Relaxed structures: Pm-3m CsCl(110) on Pm-3m RbAu(110)

1 cell of CsCl(110) on 1 of RbAu(110), with [001] along [001]; the film is strained by −1.1% and −1.1% in the plane and +0.9% along its normal. The learned potential PET-MAD placed the film on the substrate, for up to three pairs of terminations. DFT then relaxed up to 6 Å on each side of the interface, with the rest of the substrate held and the rest of the film rigid, and the same atoms of each slab alone.

The interface (8 Au, 7 Cl, 7 Cs and 8 Rb atoms), relaxed in r2SCAN+rVV10:
30
Lattice="4.0465 0 0 0 5.7226 0 0 0 53.76" pbc="T T F"
Rb 4.043 2.87 6.674
Au 2.016 0.012 6.856
Au 2.021 2.867 9.527
Rb 4.043 0.004 9.607
Au 2.023 0 12.411
Rb 0 2.861 12.411
Rb 0 0 15.273
Au 2.023 2.861 15.273
Au 2.023 0 18.134
Rb 0 2.861 18.134
Rb 0 0 20.995
Au 2.023 2.861 20.995
Rb 0.012 2.881 23.786
Au 2.036 0.028 23.905
Au 2.045 2.803 26.524
Rb 0.025 5.674 26.785
Cl 2.076 5.672 29.529
Cs 0.051 2.808 29.571
Cl 2.083 2.813 32.486
Cs 0.063 5.678 32.46
Cs 0.061 2.806 35.379
Cl 2.085 5.668 35.379
Cl 2.085 2.806 38.298
Cs 0.061 5.668 38.298
Cs 0.061 2.806 41.216
Cl 2.085 5.668 41.216
Cl 2.083 2.808 44.171
Cs 0.069 5.673 44.15
Cl 2.085 5.664 47.041
Cs 0.065 2.806 47.062

The strained slab of Pm-3m CsCl(110) alone (7 Cl and 7 Cs atoms), relaxed in r2SCAN+rVV10:
14
Lattice="4.0465 0 0 0 5.7226 0 0 0 30.72" pbc="T T F"
Cs 0.059 2.808 6.593
Cl 2.082 5.658 6.615
Cl 2.088 2.801 9.491
Cs 0.061 5.665 9.507
Cs 0.067 2.803 12.443
Cl 2.09 5.665 12.443
Cl 2.09 2.803 15.362
Cs 0.067 5.665 15.362
Cs 0.067 2.803 18.281
Cl 2.09 5.665 18.281
Cl 2.088 2.805 21.236
Cs 0.074 5.67 21.215
Cs 0.07 2.803 24.127
Cl 2.09 5.661 24.106
